Relaxed crystal structures

IrCuGaAl (Cmme), relaxed in r2SCAN:
{"group": "Cmme", "cell": {"a": 5.038, "b": 8.126, "c": 5.234}, "sites": [["Ir", "4g", 0, 0.25, 0.3148], ["Cu", "4a", 0.25, 0, 0], ["Ga", "4b", 0.25, 0, 0.5], ["Al", "4g", 0, 0.25, 0.8307]]}

Pt4Ga3Al (R3), relaxed in r2SCAN:
{"group": "R3", "cell": {"a": 6.944, "c": 8.495}, "sites": [["Pt", "3a", 0, 0, 0.136], ["Pt", "9b", 0.3687, 0.4342, 0.2689], ["Al", "3a", 0, 0, 0.8295], ["Ga", "9b", 0.9578, 0.2311, 0.3714]]}

YPd2Ga (Fm-3m), relaxed in r2SCAN:
{"group": "Fm-3m", "cell": {"a": 6.579}, "sites": [["Y", "4a", 0, 0, 0], ["Ga", "4b", 0.5, 0.5, 0.5], ["Pd", "8c", 0.25, 0.25, 0.25]]}

TiRhPdGa (F-43m), relaxed in r2SCAN:
{"group": "F-43m", "cell": {"a": 6.147}, "sites": [["Ti", "4a", 0, 0, 0], ["Ga", "4b", 0.5, 0.5, 0.5], ["Rh", "4c", 0.25, 0.25, 0.25], ["Pd", "4d", 0.75, 0.75, 0.75]]}

Y2Pt3Ga (R-3m), relaxed in PBE:
{"group": "R-3m", "cell": {"a": 5.557, "c": 12.692}, "sites": [["Y", "6c", 0, 0, 0.3745], ["Pt", "9d", 0.5, 0, 0.5], ["Ga", "3a", 0, 0, 0]]}

HfNbCo3Ga (R3m), relaxed in r2SCAN:
{"group": "R3m", "cell": {"a": 4.859, "c": 12.443}, "sites": [["Hf", "3a", 0, 0, 0.375], ["Nb", "3a", 0, 0, 0.612], ["Co", "9b", 0.4997, 0.5003, 0.4944], ["Ga", "3a", 0, 0, -0.0063]]}

Ru4CuGa3 (Im-3m), relaxed in PBE:
{"group": "Im-3m", "cell": {"a": 6.021}, "sites": [["Cu", "2a", 0, 0, 0], ["Ga", "6b", 0, 0.5, 0.5], ["Ru", "8c", 0.25, 0.25, 0.25]]}

Rh3PtGaSi3 (R3), relaxed in PBE:
{"group": "R3", "cell": {"a": 6.728, "c": 8.431}, "sites": [["Pt", "3a", 0, 0, 0.148], ["Rh", "9b", 0.3502, 0.4207, 0.2797], ["Ga", "3a", 0, 0, 0.8372], ["Si", "9b", 0.9592, 0.2324, 0.3897]]}

RhCuGaAl (Cmme), relaxed in r2SCAN:
{"group": "Cmme", "cell": {"a": 5.048, "b": 8.142, "c": 5.155}, "sites": [["Rh", "4g", 0, 0.25, 0.3177], ["Cu", "4a", 0.25, 0, 0], ["Ga", "4b", 0.25, 0, 0.5], ["Al", "4g", 0, 0.25, 0.8274]]}

HfRhPdGa (F-43m), relaxed in r2SCAN:
{"group": "F-43m", "cell": {"a": 6.321}, "sites": [["Hf", "4a", 0, 0, 0], ["Ga", "4b", 0.5, 0.5, 0.5], ["Rh", "4c", 0.25, 0.25, 0.25], ["Pd", "4d", 0.75, 0.75, 0.75]]}

PtGa (Pnma), relaxed in PBEsol:
{"group": "Pnma", "cell": {"a": 5.5, "b": 3.786, "c": 6.216}, "sites": [["Pt", "4c", 0.0118, 0.25, 0.213], ["Ga", "4c", 0.1982, 0.25, 0.5911]]}
